Relaxed structures: Cmcm LaRh(010) on Pnma SrRuO3(101)

4 cells of LaRh(010) on 1 of SrRuO3(101), with [001] along [010]; the film is strained by −1.1% and −4.2% in the plane and +4.2% along its normal. The learned potential PET-MAD placed the film on the substrate, for up to three pairs of terminations. DFT then relaxed up to 6 Å on each side of the interface, with the rest of the substrate held and the rest of the film rigid, and the same atoms of each slab alone.

The interface (16 La, 36 O, 16 Rh, 12 Ru and 12 Sr atoms), relaxed in r2SCAN+rVV10:
92
Lattice="7.8481 0 0 0 7.8487 0 0 0 34.56" pbc="T T F"
Sr 5.886 1.972 6.846
O 4.149 0.164 6.946
O 7.623 0.164 6.946
O 0.225 3.631 6.948
O 3.699 3.631 6.948
Sr 5.886 5.922 6.872
Sr 1.962 1.823 7.048
Sr 1.962 5.722 7.022
O 5.886 3.64 8.707
O 4.149 5.834 8.68
O 7.623 5.834 8.68
O 1.962 7.593 8.678
Ru 0 3.873 8.909
Ru 3.924 3.873 8.909
Ru 0 7.797 8.909
Ru 3.924 7.797 8.909
O 5.886 0.152 9.14
O 0.225 1.911 9.138
O 3.699 1.911 9.138
O 1.962 4.105 9.112
Sr 5.886 2.023 10.797
Sr 5.886 5.922 10.771
Sr 1.962 1.823 10.946
O 4.149 4.114 10.871
O 7.623 4.114 10.871
O 0.225 7.581 10.872
O 3.699 7.581 10.872
Sr 1.962 5.774 10.972
O 4.147 1.942 12.594
O 7.625 1.942 12.594
O 1.962 3.7 12.591
O 5.886 7.596 12.612
Ru 3.929 3.906 12.833
Ru 7.843 3.906 12.833
Ru 3.925 7.829 12.829
Ru 7.847 7.829 12.829
O 1.962 0.207 13.016
O 0.227 5.866 13.043
O 3.697 5.866 13.043
O 5.886 4.125 13.053
O 4.122 0.171 14.736
O 7.65 0.17 14.736
Sr 5.886 2.024 14.718
O 0.197 3.721 14.74
O 3.727 3.721 14.74
Sr 5.886 6.011 14.736
Sr 1.962 1.907 14.85
Sr 1.962 5.794 14.839
O 5.886 3.694 16.733
O 4.151 5.898 16.738
O 7.621 5.898 16.739
O 1.962 7.614 16.727
Ru 0.007 0.013 16.946
Ru 3.917 0.013 16.946
O 5.886 0.248 16.896
O 0.24 1.974 16.948
O 3.683 1.974 16.949
Ru 3.932 3.94 16.946
Ru 7.839 3.94 16.946
O 1.962 4.177 16.924
La 5.886 5.936 18.544
La 5.886 2.001 18.587
La 1.961 5.935 18.605
La 1.962 2.03 18.678
Rh 0.01 0.017 19.636
Rh 3.912 0.017 19.636
Rh 3.953 4.009 19.637
Rh 7.817 4.008 19.637
Rh 1.961 0.087 21.533
Rh 5.885 0.081 21.497
Rh 1.961 4.001 21.51
Rh 5.885 3.987 21.525
La 3.927 2.036 22.086
La 7.844 2.036 22.086
La 3.929 5.961 22.075
La 7.842 5.961 22.075
La 1.962 0.077 24.774
La 5.886 0.077 24.774
La 1.962 4.001 24.774
La 5.886 4.001 24.774
Rh 3.923 2.043 25.332
Rh 7.847 2.043 25.332
Rh 3.923 5.967 25.332
Rh 7.847 5.967 25.332
Rh 1.96 2.033 27.425
Rh 5.884 2.033 27.425
Rh 1.96 5.957 27.425
Rh 5.884 5.957 27.425
La 0.002 0.077 28.017
La 3.926 0.077 28.017
La 0.002 4.001 28.017
La 3.926 4.001 28.017

The strained slab of Cmcm LaRh(010) alone (16 La and 16 Rh atoms), relaxed in r2SCAN+rVV10:
32
Lattice="7.8481 0 0 0 7.8487 0 0 0 22.4" pbc="T T F"
La 1.965 2.054 6.538
La 5.889 2.053 6.538
La 1.965 5.979 6.538
La 5.889 5.977 6.538
Rh 3.919 0.093 7.174
Rh 7.844 0.079 7.174
Rh 3.919 4.017 7.174
Rh 7.843 4.004 7.173
Rh 1.958 0.098 9.221
Rh 5.883 0.095 9.22
Rh 1.958 4.022 9.22
Rh 5.882 4.019 9.221
La 3.923 2.059 9.813
La 7.847 2.057 9.813
La 3.923 5.983 9.813
La 7.847 5.981 9.813
La 1.962 0.097 12.5
La 5.886 0.097 12.5
La 1.962 4.021 12.5
La 5.886 4.021 12.5
Rh 3.923 2.063 13.058
Rh 7.847 2.063 13.058
Rh 3.923 5.988 13.058
Rh 7.847 5.988 13.058
Rh 1.96 2.053 15.151
Rh 5.884 2.053 15.151
Rh 1.96 5.978 15.151
Rh 5.884 5.978 15.151
La 0.002 0.097 15.743
La 3.926 0.097 15.743
La 0.002 4.021 15.743
La 3.926 4.021 15.743
